Relaxed structures: P42/mnm TiO2(100) on Pm-3m BaZrO3(100)

4 cells of TiO2(100) on 3 of BaZrO3(100), with [001] along [011]; the film is strained by +0.3% and −3.0% in the plane and +1.9% along its normal. The learned potential PET-MAD placed the film on the substrate, for up to three pairs of terminations. DFT then relaxed up to 6 Å on each side of the interface, with the rest of the substrate held and the rest of the film rigid, and the same atoms of each slab alone.

The strained slab of P42/mnm TiO2(100) alone (64 O and 32 Ti atoms), relaxed in r2SCAN+rVV10:
96
Lattice="4.1947 4.1947 0 -8.3894 4.1947 0 0 0 32" pbc="T T F"
O -2.13 1.984 6.913
O -0.033 4.082 6.913
O -5.277 5.13 6.913
O -3.179 7.228 6.913
Ti -0.703 2.654 7.864
Ti -5.947 3.703 7.864
Ti 1.395 4.751 7.864
Ti -3.849 5.8 7.864
O -0.91 0.764 8.639
O 1.187 2.862 8.639
O -4.056 3.91 8.639
O -1.958 6.008 8.639
O -1.498 3.45 9.306
O -6.742 4.498 9.306
O 0.599 5.547 9.306
O -4.644 6.596 9.306
Ti 1.958 2.09 10.142
Ti -3.287 3.138 10.142
Ti 4.055 4.188 10.143
Ti -1.19 5.234 10.142
O 0.31 1.641 11.019
O -4.933 2.689 11.019
O 2.408 3.738 11.019
O -2.836 4.786 11.019
O -2.31 2.163 11.613
O -0.213 4.26 11.613
O -5.456 5.309 11.613
O -3.359 7.406 11.613
Ti -0.648 2.59 12.494
Ti -5.892 3.639 12.494
Ti 1.449 4.688 12.494
Ti -3.794 5.736 12.494
O -1.068 0.921 13.395
O 1.029 3.019 13.395
O -4.214 4.067 13.395
O -2.117 6.165 13.395
O -1.593 3.545 13.932
O -6.836 4.594 13.932
O 0.505 5.643 13.932
O -4.739 6.691 13.932
Ti 1.973 2.066 14.83
Ti -3.27 3.115 14.83
Ti 4.07 4.163 14.83
Ti -1.173 5.212 14.83
O 0.3 1.646 15.732
O -4.944 2.695 15.732
O 2.397 3.743 15.732
O -2.846 4.792 15.732
O -2.322 2.169 16.269
O -0.224 4.266 16.269
O -5.468 5.315 16.269
O -3.37 7.412 16.269
Ti -0.648 2.59 17.168
Ti -5.892 3.639 17.168
Ti 1.449 4.688 17.168
Ti -3.794 5.736 17.168
O -1.068 0.921 18.069
O 1.029 3.019 18.069
O -4.214 4.067 18.069
O -2.117 6.165 18.069
O -1.593 3.545 18.606
O -6.836 4.594 18.606
O 0.505 5.643 18.606
O -4.739 6.691 18.606
Ti 1.973 2.066 19.505
Ti -3.27 3.115 19.505
Ti 4.07 4.163 19.505
Ti -1.173 5.212 19.505
O 0.326 1.63 20.396
O -4.918 2.679 20.396
O 2.423 3.727 20.396
O -2.82 4.776 20.396
O -2.302 2.159 20.981
O -0.205 4.256 20.981
O -5.448 5.305 20.981
O -3.351 7.402 20.981
Ti -0.673 2.614 21.857
Ti -5.917 3.662 21.857
Ti 1.424 4.711 21.857
Ti -3.819 5.76 21.857
O -0.976 0.832 22.704
O 1.122 2.93 22.704
O -4.122 3.978 22.704
O -2.024 6.076 22.704
O -1.426 3.386 23.364
O -6.67 4.435 23.364
O 0.671 5.484 23.364
O -4.572 6.532 23.364
Ti 1.915 2.126 24.134
Ti -3.329 3.175 24.134
Ti 4.012 4.223 24.134
Ti -1.231 5.272 24.134
O 0.491 1.458 25.088
O -4.752 2.507 25.088
O 2.588 3.555 25.088
O -2.655 4.604 25.088

The interface (15 Ba, 109 O, 32 Ti and 15 Zr atoms), relaxed in r2SCAN+rVV10:
171
Lattice="4.1947 4.1947 0 -8.3894 4.1947 0 0 0 53.76" pbc="T T F"
O 0.002 2.095 7.14
O -6.289 4.192 7.141
O -2.094 4.192 7.141
O 2.101 4.192 7.141
O -4.192 6.289 7.14
O 0.002 6.289 7.14
Zr -2.099 2.093 7.167
Zr -6.294 6.288 7.167
Zr -2.099 6.288 7.167
Ba -4.197 4.192 9.075
Ba -0.002 4.192 9.075
Ba 4.193 4.192 9.075
O -2.095 2.096 9.15
O -6.29 6.29 9.15
O -2.095 6.29 9.15
Zr -2.1 2.096 11.27
O 0.001 2.094 11.261
Zr 2.095 2.096 11.27
O -6.289 4.194 11.262
O -2.094 4.194 11.262
O 2.1 4.194 11.262
O -4.193 6.289 11.261
Zr -2.1 6.291 11.27
O 0.001 6.289 11.261
Ba 0 0 13.345
O -2.097 2.097 13.345
O 2.097 2.097 13.345
Ba -4.195 4.195 13.345
Ba 0 4.195 13.345
O -2.097 6.292 13.345
O -4.195 2.097 15.443
Zr -2.097 2.097 15.443
O 0 2.097 15.443
Zr 2.097 2.097 15.443
O -6.292 4.195 15.443
O -2.097 4.195 15.443
O 2.097 4.195 15.443
O -4.195 6.292 15.443
Zr -2.097 6.292 15.443
Ba 0 0 17.54
O -2.097 2.097 17.54
O 2.097 2.097 17.54
Ba -4.195 4.195 17.54
Ba 0 4.195 17.54
O -2.097 6.292 17.54
O -4.195 2.097 19.637
Zr -2.097 2.097 19.637
O 0 2.097 19.637
Zr 2.097 2.097 19.637
O -6.292 4.195 19.637
O -2.097 4.195 19.637
O 2.097 4.195 19.637
O -4.195 6.292 19.637
Zr -2.097 6.292 19.637
Ba -0.002 0.003 21.718
O -2.097 2.094 21.746
O 2.063 2.143 21.719
Ba -4.191 4.191 21.722
Ba -0.003 4.193 21.727
O -2.063 6.268 21.709
O -6.287 4.201 23.714
O -4.197 6.31 23.719
Zr -2.109 2.099 23.913
O 0.005 2.11 23.891
O -2.086 4.203 23.867
O 2.08 4.194 23.921
Zr -6.272 6.272 23.867
Zr -2.11 6.302 23.866
O -0.003 6.281 23.894
Ba -0.013 4.131 25.805
Ba 4.19 4.193 25.796
O -2.071 2.18 25.949
Ba -4.203 4.18 25.857
O -6.158 6.156 25.904
O -2.238 6.455 25.866
O -4.542 2.561 28.341
O -2.448 4.63 28.334
O 0.572 1.553 28.395
O 2.754 3.701 28.383
Ti 2.066 2.221 29.259
Ti -3.105 3.207 29.331
Ti -1.062 5.358 29.337
Ti -0.006 0.105 29.41
O -1.249 3.475 30.107
O -6.5 4.525 30.061
O 0.822 5.543 30.1
O -4.428 6.599 30.071
O 1.298 2.998 30.745
O -3.943 4.044 30.736
O -1.865 6.16 30.746
O -0.807 0.906 30.814
Ti -0.487 2.695 31.625
Ti -5.731 3.747 31.597
Ti 1.601 4.78 31.622
Ti -3.647 5.834 31.596
O -2.154 2.253 32.476
O -0.047 4.344 32.486
O -5.297 5.396 32.462
O -3.203 7.501 32.454
O 0.474 1.728 33.077
O -4.774 2.774 33.061
O 2.567 3.819 33.075
O -2.674 4.874 33.063
Ti 0.041 0.051 33.954
Ti 2.138 2.149 33.954
Ti -3.105 3.197 33.954
Ti -1.008 5.295 33.954
O -1.428 3.626 34.855
O -6.671 4.674 34.855
O 0.67 5.723 34.855
O -4.574 6.772 34.855
O -0.904 1.006 35.392
O 1.194 3.104 35.392
O -4.05 4.152 35.392
O -1.952 6.25 35.392
Ti -0.484 2.673 36.29
Ti -5.727 3.721 36.29
Ti 1.613 4.77 36.29
Ti -3.63 5.819 36.29
O -2.157 2.253 37.192
O -0.06 4.35 37.192
O -5.303 5.399 37.192
O -3.206 7.496 37.192
O 0.465 1.728 37.729
O -4.779 2.776 37.729
O 2.562 3.825 37.729
O -2.681 4.873 37.729
Ti 0.041 0.051 38.628
Ti 2.138 2.149 38.628
Ti -3.105 3.197 38.628
Ti -1.008 5.295 38.628
O -1.428 3.626 39.529
O -6.671 4.674 39.529
O 0.67 5.723 39.529
O -4.574 6.772 39.529
O -0.904 1.006 40.066
O 1.194 3.104 40.066
O -4.05 4.152 40.066
O -1.952 6.25 40.066
Ti -0.484 2.673 40.965
Ti -5.727 3.721 40.965
Ti 1.613 4.77 40.965
Ti -3.63 5.819 40.965
O -2.131 2.237 41.856
O -0.034 4.334 41.856
O -5.277 5.383 41.856
O -3.18 7.48 41.856
O 0.484 1.717 42.441
O -4.759 2.766 42.441
O 2.581 3.815 42.441
O -2.662 4.863 42.441
Ti 0.016 0.074 43.317
Ti 2.113 2.172 43.317
Ti -3.13 3.22 43.317
Ti -1.033 5.318 43.317
O -1.335 3.537 44.165
O -6.579 4.585 44.165
O 0.762 5.634 44.165
O -4.481 6.683 44.165
O -0.737 0.847 44.824
O 1.36 2.945 44.824
O -3.883 3.993 44.824
O -1.786 6.091 44.824
Ti -0.542 2.733 45.594
Ti -5.786 3.782 45.594
Ti 1.555 4.83 45.594
Ti -3.688 5.879 45.594
O -1.966 2.065 46.548
O 0.131 4.162 46.548
O -5.112 5.211 46.548
O -3.015 7.308 46.548
